Relaxed surfaces of ScMn4N5 (Immm)

Miller indices refer to the conventional cell with roughly a = 2.9 Å, b = 4.2 Å, c = 14.6 Å. A slab's termination, or an adsorbate's site, needn't be the most stable one. Unless it was free, the lattice is the bulk crystal's, which may come from another functional.

A (010) slab (40 Mn, 50 N and 10 Sc atoms), relaxed in PBEsol:
100
Lattice="5.8507 0 0 -2.8123 14.5368 0 0 0 23.3532" pbc="T T F"
N -1.406 7.268 7.365
N 1.519 7.268 7.365
Sc 0 0 7.47
Sc 2.925 0 7.47
N 1.474 1.6 7.479
N 4.399 1.6 7.479
Mn 0.05 5.832 7.46
Mn 2.976 5.832 7.46
Mn 0.063 8.705 7.46
Mn 2.988 8.705 7.46
N -1.36 12.937 7.479
N 1.565 12.937 7.479
Mn 0.04 2.975 7.621
Mn 2.965 2.975 7.621
N 1.505 4.372 7.582
N 4.43 4.372 7.582
N -1.391 10.164 7.582
N 1.534 10.164 7.582
Mn 0.074 11.562 7.621
Mn 2.999 11.562 7.621
N 0 0 9.527
N 2.925 0 9.527
Mn 1.406 1.522 9.576
Mn 4.331 1.522 9.576
N 0.013 2.944 9.635
N 2.938 2.944 9.635
Mn 1.506 4.372 9.614
Mn 4.431 4.372 9.614
N 0.06 5.69 9.627
N 2.985 5.69 9.627
Sc -1.406 7.268 9.585
Sc 1.519 7.268 9.585
N 0.053 8.847 9.627
N 2.978 8.847 9.627
Mn -1.393 10.165 9.614
Mn 1.533 10.165 9.614
N 0.101 11.593 9.635
N 3.026 11.593 9.635
Mn -1.293 13.015 9.576
Mn 1.633 13.015 9.576
Sc 0 0 11.677
Sc 2.925 0 11.677
N 1.468 1.576 11.677
N 4.393 1.576 11.677
Mn 0.059 2.918 11.677
Mn 2.985 2.918 11.677
N 1.516 4.342 11.677
N 4.441 4.342 11.677
Mn 0.09 5.743 11.677
Mn 3.016 5.743 11.677
N -1.406 7.268 11.677
N 1.519 7.268 11.677
Mn 0.023 8.794 11.677
Mn 2.948 8.794 11.677
N -1.403 10.195 11.677
N 1.523 10.195 11.677
Mn 0.054 11.619 11.677
Mn 2.979 11.619 11.677
N -1.355 12.961 11.677
N 1.57 12.961 11.677
N 0.013 2.944 13.718
N 2.938 2.944 13.718
Mn 1.506 4.372 13.74
Mn 4.431 4.372 13.74
N 0.06 5.69 13.727
N 2.985 5.69 13.727
N 0.053 8.847 13.727
N 2.978 8.847 13.727
Mn -1.393 10.165 13.74
Mn 1.533 10.165 13.74
N 0.101 11.593 13.718
N 3.026 11.593 13.718
N 0 0 13.826
N 2.925 0 13.826
Mn 1.406 1.522 13.777
Mn 4.331 1.522 13.777
Sc -1.406 7.268 13.768
Sc 1.519 7.268 13.768
Mn -1.293 13.015 13.777
Mn 1.633 13.015 13.777
Mn 0.04 2.975 15.732
Mn 2.965 2.975 15.732
Mn 0.074 11.562 15.732
Mn 2.999 11.562 15.732
N 1.505 4.372 15.771
N 4.43 4.372 15.771
N -1.391 10.164 15.771
N 1.534 10.164 15.771
Sc 0 0 15.884
Sc 2.925 0 15.884
N 1.474 1.6 15.874
N 4.399 1.6 15.874
Mn 0.05 5.832 15.893
Mn 2.976 5.832 15.893
Mn 0.063 8.705 15.893
Mn 2.988 8.705 15.893
N -1.36 12.937 15.874
N 1.565 12.937 15.874
N -1.406 7.268 15.988
N 1.519 7.268 15.988

A (105) slab (24 Mn, 30 N and 6 Sc atoms), relaxed in PBEsol:
60
Lattice="4.2266 0 0 -2.1133 10.3511 0 0 0 25.3637" pbc="T T F"
N 0 8.112 7.441
Sc 0 10.291 7.431
N 2.113 2.101 7.583
N 0 4.052 7.595
Mn 0 6.1 7.634
N 2.113 6.105 7.551
Mn 2.113 8.151 7.622
N 2.113 10.282 7.587
Mn 0 2.038 7.717
Mn 2.113 4.084 7.73
N 0 6.046 9.546
Mn 2.113 6.123 9.516
N 2.113 0.033 9.613
Mn 2.113 2.027 9.558
Mn 0 4.061 9.562
Sc 0 8.236 9.605
N 2.113 8.199 9.642
Mn 2.113 10.306 9.582
N 0 2.023 9.662
N 2.113 4.059 9.659
N 2.113 1.957 11.627
N 0 3.956 11.566
Mn 0 1.937 11.65
Mn 2.113 4.019 11.651
Sc 0 6.122 11.662
N 2.113 6.135 11.655
Mn 2.113 8.207 11.7
Mn 0 10.297 11.685
N 2.113 10.262 11.662
N 0 8.286 11.755
N 0 1.876 13.608
Mn 2.113 1.956 13.664
Sc 0 4.04 13.702
N 2.113 4.028 13.708
Mn 2.113 6.145 13.713
Mn 0 8.223 13.713
N 2.113 8.205 13.736
Mn 2.113 10.217 13.678
N 0 10.251 13.701
N 0 6.205 13.798
N 2.113 1.964 15.722
N 2.113 6.103 15.705
N 0 8.138 15.702
Sc 0 1.925 15.759
N 0 4.115 15.818
Mn 0 6.099 15.802
Mn 2.113 8.136 15.806
N 2.113 10.129 15.75
Mn 0 10.206 15.781
Mn 2.113 4.039 15.85
Mn 2.113 6.078 17.634
Mn 0 8.123 17.647
Mn 2.113 2.011 17.742
Mn 0 4.062 17.73
N 2.113 4.057 17.814
N 0 6.109 17.769
N 2.113 8.061 17.781
N 0 10.231 17.776
N 0 2.05 17.922
Sc 2.113 10.222 17.932

A (011) slab (24 Mn, 30 N and 6 Sc atoms), relaxed in PBEsol:
60
Lattice="5.8507 0 0 1.5192 7.5694 0 0 0 27.0757" pbc="T T F"
N 2.876 1.151 7.511
Mn 1.623 2.275 8.18
Mn 4.166 2.271 8.162
N 5.821 3.297 8.302
N 2.908 3.617 8.494
Mn 1.35 4.676 8.913
Mn 4.468 4.668 8.932
N 2.948 5.976 9.129
N 5.877 6.014 9.097
Sc 4.423 7.51 9.238
Sc 1.511 7.476 9.451
N 1.46 1.501 9.928
N 4.383 1.492 9.911
Mn 5.876 2.756 10.327
Mn 2.958 2.804 10.412
N 1.473 4.139 10.791
N 4.448 4.141 10.816
Mn 3.04 5.543 11.093
Mn 5.921 5.577 11.123
N 4.418 6.974 11.446
N 1.512 6.977 11.464
Mn 1.483 0.847 11.888
Mn 4.344 0.845 11.89
N 5.862 2.2 12.322
N 2.943 2.219 12.351
Mn 1.463 3.572 12.686
Mn 4.44 3.568 12.736
N 2.978 4.871 13.088
N 5.909 4.883 13.117
Sc 1.526 6.391 13.532
Sc 4.438 6.39 13.544
N 1.467 0.34 13.988
N 4.387 0.328 13.959
Mn 5.856 1.643 14.34
Mn 2.982 1.64 14.39
N 1.502 2.992 14.726
N 4.434 3.011 14.754
Mn 2.963 4.364 15.188
Mn 5.952 4.367 15.186
N 1.547 5.807 15.63
N 4.452 5.804 15.612
Mn 2.924 7.238 15.983
Mn 5.894 7.204 15.953
N 2.972 1.072 16.285
N 5.848 1.071 16.26
Mn 1.488 2.407 16.664
Mn 4.42 2.455 16.749
N 2.985 3.71 17.148
N 5.913 3.72 17.165
Sc 4.453 5.304 17.625
Sc 1.542 5.271 17.838
N 3.016 6.805 17.947
N 5.938 6.767 17.98
Mn 5.828 0.543 18.145
Mn 3.095 0.536 18.163
N 1.537 1.594 18.582
N 4.475 1.915 18.774
Mn 2.822 2.936 18.897
Mn 6.13 2.94 18.913
N 1.568 4.061 19.565
